Relaxed surfaces of LiGaO2 (Pna21)

Miller indices refer to the conventional cell with roughly a = 5.4 Å, b = 6.4 Å, c = 5.0 Å. A slab's termination, or an adsorbate's site, needn't be the most stable one. Unless it was free, the lattice is the bulk crystal's, which may come from another functional.

A (011) slab (12 Ga, 12 Li and 24 O atoms), relaxed in r2SCAN with the first 16 atoms held:
48
Lattice="5.3945 0 0 0 8.0878 0 0 0 25.318" pbc="T T F"
Li 0.443 0.025 10.962
Li 2.254 4.069 10.962
O 5.017 1.724 11.499
O 3.074 5.768 11.499
Li 3.14 1.278 11.95
Li 4.951 5.322 11.95
O 2.206 2.911 12.566
O 0.492 6.955 12.566
Ga 0.446 2.514 12.952
Ga 2.251 6.558 12.952
O 4.903 4.033 13.451
O 3.189 8.077 13.451
Ga 3.144 3.75 13.926
Ga 4.948 7.794 13.926
O 0.377 1.304 14.356
O 2.32 5.348 14.356
Li 5.268 3.095 7.256
Li 2.823 7.139 7.256
O 3.188 0.776 7.552
O 4.904 4.82 7.552
Li 4.865 0.472 8.255
Li 3.227 4.516 8.255
O 0.524 2.001 8.616
O 2.173 6.045 8.616
Ga 2.313 1.544 8.928
Ga 0.384 5.588 8.928
O 3.213 3.088 9.495
O 4.879 7.132 9.495
Ga 4.976 2.832 10.026
Ga 3.115 6.876 10.026
O 2.299 0.388 10.41
O 0.398 4.432 10.41
Li 2.23 0.995 14.857
Li 0.467 5.039 14.857
O 3.035 2.675 15.439
O 5.057 6.718 15.439
Li 4.989 2.286 15.863
Li 3.103 6.33 15.863
O 0.474 3.89 16.472
O 2.223 7.933 16.472
Ga 2.22 3.518 16.949
Ga 0.477 7.562 16.949
O 4.923 0.99 17.247
O 3.169 5.034 17.247
Ga 3.182 0.953 17.542
Ga 4.91 4.997 17.542
O 2.378 2.316 18.295
O 0.319 6.36 18.295

A (110) slab (24 Ga, 24 Li and 48 O atoms), relaxed in r2SCAN with the first 36 atoms held:
96
Lattice="8.333 0 0 0 10.015 0 0 0 26.3947" pbc="T T F"
Li 0.757 0.019 11.142
Li 0.757 5.026 11.142
O 0.725 3.05 11.232
O 0.725 8.057 11.232
Ga 7.306 2.501 11.49
Ga 7.306 7.509 11.49
O 7.289 0.649 11.595
O 7.289 5.657 11.595
O 3.611 3.153 12.17
Ga 3.717 5.005 12.17
O 3.611 8.161 12.17
Ga 3.717 10.013 12.17
O 2.026 0.649 12.526
Ga 1.919 2.501 12.526
O 2.026 5.657 12.526
Ga 1.919 7.509 12.526
O 6.68 3.153 13.101
O 6.68 8.161 13.101
Ga 6.663 5.005 13.207
Ga 6.663 10.013 13.207
O 4.911 0.546 13.464
O 4.911 5.554 13.464
Li 4.879 2.523 13.555
Li 4.879 7.53 13.555
Li 1.287 0.019 14.23
O 1.382 3.05 14.214
Li 1.287 5.026 14.23
O 1.382 8.057 14.214
O 7.747 0.546 14.594
Li 7.842 2.523 14.578
O 7.747 5.554 14.594
Li 7.842 7.53 14.578
Li 4.249 0.019 15.253
O 4.217 3.05 15.344
Li 4.249 5.026 15.253
O 4.217 8.057 15.344
O 5.599 7.837 6.988
O 5.538 3.069 7.149
Li 5.498 4.953 7.07
O 3.528 0.594 7.394
O 3.734 5.607 7.451
Ga 4.008 2.269 7.591
Ga 4.011 7.382 7.586
O 0.159 3.083 8.045
O 0.167 8.105 8.056
O 6.863 5.611 8.313
Ga 6.785 7.493 8.322
O 6.857 0.627 8.428
Ga 6.786 2.452 8.373
Ga 0.124 4.82 8.396
Ga 0.105 9.851 8.393
O 3.157 3.1 8.968
O 3.149 8.121 8.974
Ga 3.181 4.94 9.08
Ga 3.16 9.971 9.07
O 1.413 0.52 9.392
O 1.435 5.543 9.351
Li 1.398 2.447 9.485
Li 1.388 7.481 9.483
O 6.25 3.055 10.047
O 6.248 8.019 10.024
Li 6.089 5.019 10.192
Li 6.085 10.01 10.159
O 4.244 0.53 10.429
O 4.248 5.54 10.435
Li 4.379 2.501 10.559
Li 4.379 7.508 10.555
O 2.434 5.648 15.622
Ga 2.487 7.489 15.635
O 2.34 0.666 15.699
Ga 2.473 2.516 15.667
O 7.12 8.165 16.231
Ga 7.159 0.004 16.251
O 7.111 3.136 16.264
Ga 7.23 4.989 16.331
O 5.489 0.676 16.571
O 5.544 5.678 16.626
Ga 5.388 2.546 16.736
Ga 5.413 7.528 16.728
O 1.789 3.191 17.234
O 1.842 8.195 17.201
Li 0.169 7.414 17.344
Ga 1.75 0.036 17.407
Ga 1.902 5.068 17.379
O 0.13 5.602 17.5
Li 0.053 2.442 17.563
O 8.236 0.428 17.678
Li 4.443 0.072 18.126
O 4.822 3.061 18.328
Li 4.673 4.905 18.3
O 5.14 8.336 18.33
O 3.069 5.764 18.522
Li 3.308 7.587 18.65
O 2.821 0.626 18.676
Li 3.11 2.446 18.661
Li 6.747 9.221 18.717

A (110) slab (24 Ga, 24 Li and 48 O atoms), relaxed in r2SCAN:
96
Lattice="5.0075 0 0 0 16.6659 0 0 0 26.7756" pbc="T T F"
Li 4.982 14.207 7.021
O 1.78 14.476 7.043
Li 2.493 12.815 7.332
O 4.306 12.514 7.378
Li 0.054 0.57 8.089
O 1.905 0.68 8.148
Li 0.043 9.186 8.133
O 1.908 9.087 8.224
Ga 2.408 15.527 8.296
O 4.416 7.311 8.542
O 4.267 15.622 8.518
Ga 2.672 7.593 8.732
Ga 4.923 12.104 8.967
O 1.778 11.986 9.116
O 1.934 3.587 9.163
Ga 2.522 1.806 9.373
O 4.381 1.974 9.379
Ga 0.205 3.531 9.521
O 4.337 10.331 9.465
Ga 2.498 10.391 9.473
O 1.914 6.621 10.043
O 1.798 15.048 10.043
Ga 0.069 6.656 10.138
Ga 4.96 14.953 10.084
O 4.505 4.91 10.42
O 4.419 13.21 10.409
Li 2.437 13.265 10.447
Li 2.573 4.839 10.48
O 1.948 1.414 11.106
Li 5.001 9.688 11.144
Li 5.003 1.147 11.176
O 1.98 9.704 11.157
O 4.489 7.719 11.513
Li 2.458 16.121 11.465
O 4.422 16.054 11.512
Li 2.525 7.9 11.586
Li 4.97 12.6 12.147
Li 0.013 4.25 12.29
O 1.977 4.224 12.261
O 1.936 12.543 12.305
Ga 2.522 2.44 12.507
Ga 2.507 10.822 12.543
O 4.379 2.466 12.598
O 4.36 10.751 12.656
O 1.875 7.092 13.202
Ga 0.025 7.223 13.216
O 1.83 15.45 13.206
Ga 4.984 15.521 13.189
Ga 2.529 5.398 13.56
O 4.378 5.529 13.574
Ga 2.48 13.766 13.587
O 4.333 13.837 13.57
O 1.856 1.87 14.119
Ga 0.004 1.798 14.233
O 1.875 10.155 14.178
Ga 0.018 10.181 14.268
O 4.439 0.078 14.471
Li 2.517 8.371 14.485
O 4.48 8.397 14.515
Li 2.466 0.021 14.628
Li 0.021 4.721 15.19
O 1.985 4.902 15.263
O 1.918 13.233 15.264
Li 4.961 13.165 15.311
Li 2.497 2.933 15.631
O 4.484 2.917 15.619
Li 2.499 11.474 15.599
O 4.451 11.206 15.669
Li 0.069 7.782 16.295
Li 4.941 16.022 16.328
O 2.001 7.711 16.356
O 1.915 16.077 16.367
Ga 2.573 5.965 16.638
O 4.418 5.999 16.733
O 4.302 14.239 16.733
Ga 2.456 14.334 16.691
Ga 5.002 2.23 17.303
O 1.833 2.29 17.311
Ga 2.709 9.09 17.255
O 1.877 10.647 17.397
Ga 0.018 10.815 17.403
O 4.438 9.034 17.613
O 4.282 0.634 17.659
Ga 2.42 0.517 17.809
Ga 0.168 5.028 18.043
O 1.912 5.31 18.234
O 1.763 13.665 18.257
Ga 4.912 13.76 18.48
Li 2.547 3.435 18.643
O 4.412 3.534 18.551
O 4.409 11.941 18.628
Li 2.557 12.051 18.687
O 1.803 0.107 19.398
Li 4.996 16.472 19.444
O 4.284 14.811 19.733
Li 2.478 15.08 19.754
